Relaxed point defects in TeHf2N8Ti6 (I4/mmm)

Each is one defect in a periodic cell, named by the atoms that it adds and removes. Nearby atoms may have rearranged, and its site needn't be the most stable one. Unless it was free, the lattice is the bulk crystal's, which may come from another functional.

One interstitial He atom (HeHf8N32Te4Ti24), relaxed in r2SCAN with the lattice free:
69
Lattice="-6.0987 6.0985 -0.0016 -12.2034 6.0926 -0.0024 -1.5215 1.5223 21.2747" pbc="T T T"
He -4.594 4.569 1.212
N -1.54 1.52 3.188
Hf -3.061 3.041 3.243
N -7.641 4.566 3.179
Hf -9.164 6.094 3.243
Hf -6.118 6.097 3.243
N -10.692 7.616 3.177
Hf -12.219 9.136 3.246
N -4.59 4.569 3.309
N -3.064 3.045 5.382
N -9.165 6.093 5.382
N -6.115 6.096 5.381
N -12.217 9.14 5.382
Ti -1.543 1.518 5.456
Ti -7.645 4.57 5.453
Ti -4.586 4.573 5.467
Ti -10.687 7.613 5.452
N -1.54 1.522 7.521
Ti -3.059 3.042 7.507
N -7.641 4.568 7.521
N -4.589 4.571 7.524
Ti -9.159 6.095 7.501
Ti -6.119 6.1 7.507
N -10.691 7.618 7.52
Ti -12.221 9.139 7.504
Ti -1.538 1.524 9.615
N -3.064 3.047 9.606
Ti -7.642 4.57 9.616
Ti -4.59 4.569 9.61
N -9.165 6.093 9.604
N -6.114 6.095 9.605
Ti -10.69 7.617 9.616
N -12.216 9.142 9.603
N -1.541 1.522 11.714
Ti -3.066 3.045 11.705
N -7.642 4.569 11.711
N -4.589 4.572 11.715
Ti -9.168 6.09 11.705
Ti -6.113 6.098 11.704
N -10.691 7.618 11.711
Ti -12.214 9.145 11.703
Ti -1.541 1.522 13.815
N -3.066 3.047 13.798
Ti -7.644 4.571 13.811
Ti -4.591 4.573 13.82
N -9.167 6.093 13.797
N -6.115 6.096 13.798
Ti -10.691 7.616 13.808
N -12.216 9.142 13.797
N -1.542 1.522 15.933
Ti -3.067 3.051 15.867
N -7.644 4.569 15.933
N -4.592 4.572 15.932
Ti -9.168 6.088 15.864
Ti -6.116 6.092 15.866
N -10.693 7.618 15.932
Ti -12.219 9.148 15.863
Hf -1.543 1.523 18.089
N -3.068 3.046 18.097
Hf -7.644 4.569 18.092
Hf -4.592 4.572 18.089
N -9.169 6.094 18.101
N -6.117 6.097 18.107
Hf -10.695 7.618 18.089
N -12.219 9.142 18.101
Te -1.586 1.562 21.194
Te -4.546 4.521 21.19
Te -10.66 7.646 21.194
Te -13.774 10.63 21.19
